Relaxed surfaces of Mo2Nb7C8 (C2/m)

Miller indices refer to the conventional cell with roughly a = 5.5 Å, b = 9.5 Å, c = 7.7 Å, beta = 90.2°. A slab's termination, or an adsorbate's site, needn't be the most stable one. Unless it was free, the lattice is the bulk crystal's, which may come from another functional.

A (13-2) slab (40 C, 10 Mo and 35 Nb atoms), relaxed in r2SCAN:
85
Lattice="9.4479 0 0 -0.117 9.4726 0 0 0 23.8231" pbc="T T F"
C 1.59 1.621 7.361
C 4.693 1.552 7.423
C 7.885 1.587 7.432
C 7.894 4.754 7.359
C 1.44 7.815 7.368
C 4.587 7.852 7.427
C 7.773 7.882 7.417
C 4.568 4.679 7.451
Nb 9.357 3.081 7.582
Nb 6.268 3.154 7.609
Nb 6.208 6.269 7.597
Nb 3.113 6.382 7.603
Nb 2.996 9.435 7.614
Nb 6.163 9.446 7.619
Nb -0.063 9.466 7.584
Mo 3.23 2.958 7.688
Mo 9.223 6.435 7.657
Mo 1.526 1.637 9.674
Nb 4.693 1.572 9.731
Nb 7.877 1.567 9.721
C 3.121 3.115 9.701
C 6.229 3.125 9.708
C 9.401 3.147 9.672
Nb 4.631 4.736 9.665
Nb 7.805 4.709 9.715
C -0.067 6.314 9.665
C 3.069 6.302 9.692
C 6.209 6.269 9.689
Mo 4.647 7.785 9.739
Nb 1.494 7.863 9.683
Nb 7.736 7.866 9.708
C 6.148 9.445 9.67
C -0.092 9.459 9.665
Nb 1.548 4.693 9.78
Nb 6.127 9.454 11.797
C 1.572 1.545 11.885
C 7.851 1.507 11.931
C 4.699 1.555 11.92
Mo 6.342 3.001 11.941
Nb 3.067 3.051 11.908
Nb 9.384 3.13 11.909
C 1.551 4.709 11.892
C 7.767 4.7 11.931
Nb -0.066 6.279 11.914
Mo 2.976 6.408 11.882
Nb 6.251 6.358 11.915
C 1.467 7.902 11.892
C 4.619 7.854 11.904
C 7.746 7.864 11.938
Nb 9.324 9.441 11.912
Nb 3.074 9.428 12.027
Nb 7.77 4.716 14.043
Nb 1.582 1.543 14.115
Nb 7.823 1.546 14.14
Mo 4.671 1.624 14.084
C 3.108 3.14 14.134
C 6.249 3.107 14.131
Nb 1.513 4.7 14.108
C 3.089 6.284 14.115
C 6.197 6.294 14.122
Nb 1.441 7.841 14.102
Nb 4.624 7.837 14.092
Mo 7.792 7.772 14.15
C 9.385 3.095 14.158
Nb 4.687 4.673 14.158
C 9.365 6.262 14.151
C 3.053 9.437 14.153
C 9.293 9.422 14.158
Mo 6.088 6.451 16.135
Mo 0.095 2.974 16.166
Nb 6.205 3.027 16.22
Nb 3.11 3.14 16.226
Nb -0.039 6.328 16.241
Nb 3.05 6.255 16.214
Nb 3.038 9.435 16.204
Nb 6.205 9.447 16.209
Nb 9.264 9.415 16.239
C 1.545 1.527 16.406
C 4.731 1.557 16.396
C 4.75 4.73 16.372
C 1.433 7.822 16.391
C 4.625 7.857 16.401
C 7.878 1.594 16.455
C 1.424 4.654 16.464
C 7.728 7.788 16.462

A (101) slab (40 C, 10 Mo and 35 Nb atoms), relaxed in r2SCAN:
85
Lattice="9.3827 0 0 0 9.4213 0 0 0 24.093" pbc="T T F"
C 4.691 7.929 7.447
C 1.569 1.573 7.469
C 7.814 1.573 7.469
C 1.564 4.687 7.532
C 4.691 4.66 7.492
C 7.819 4.687 7.532
C 1.554 7.895 7.544
C 7.829 7.895 7.544
Mo 0 0.059 7.74
Nb 3.021 3.233 7.671
Nb 6.362 3.233 7.671
Nb 0 6.303 7.73
Nb 3.153 6.302 7.7
Nb 6.23 6.302 7.7
Nb 3.014 9.355 7.687
Nb 6.369 9.355 7.687
Mo 0 3.047 7.787
Mo 4.691 7.926 9.715
Nb 1.577 1.57 9.803
Nb 7.806 1.57 9.803
C 0 3.11 9.83
C 3.127 3.109 9.754
C 6.255 3.109 9.754
Nb 4.691 4.715 9.83
C 0 6.308 9.761
C 3.133 6.32 9.795
C 6.249 6.32 9.795
C 3.12 9.412 9.778
C 6.263 9.412 9.778
Nb 1.527 4.711 9.851
Nb 7.856 4.711 9.851
Nb 1.587 7.85 9.856
Nb 7.796 7.85 9.856
Mo 4.691 1.485 9.973
Mo 0 6.37 11.858
Nb 3.079 0.031 12.03
Nb 6.304 0.031 12.03
C 1.558 1.521 12.028
C 7.824 1.521 12.028
Nb 0 3.132 12.047
Nb 3.183 3.132 12.047
Nb 6.2 3.132 12.047
C 4.691 4.741 12.026
C 1.568 7.843 12.047
C 7.815 7.843 12.047
C 4.691 1.523 12.067
C 1.558 4.742 12.065
C 7.824 4.742 12.065
Nb 3.079 6.233 12.063
Nb 6.304 6.233 12.063
Mo 0 9.315 12.235
Mo 4.691 4.779 14.12
Nb 1.527 1.553 14.242
Nb 7.856 1.553 14.242
Nb 1.587 7.835 14.237
Nb 7.796 7.835 14.237
Nb 4.691 1.549 14.263
C 0 3.153 14.263
C 3.127 3.154 14.339
C 6.255 3.154 14.339
Nb 1.577 4.694 14.29
Nb 7.806 4.694 14.29
C 3.12 6.273 14.315
C 6.263 6.273 14.315
C 0 9.378 14.332
C 3.133 9.365 14.298
C 6.249 9.365 14.298
Mo 4.691 7.759 14.378
Mo 0 3.217 16.306
Nb 3.021 3.031 16.422
Nb 6.362 3.031 16.422
Mo 0 6.204 16.353
Nb 3.014 6.33 16.406
Nb 6.369 6.33 16.406
Nb 0 9.382 16.363
Nb 3.153 9.383 16.393
Nb 6.23 9.383 16.393
C 1.554 7.79 16.549
C 7.829 7.79 16.549
C 1.564 1.576 16.561
C 4.691 1.603 16.601
C 7.819 1.576 16.561
C 1.569 4.691 16.624
C 7.814 4.691 16.624
C 4.691 7.756 16.646
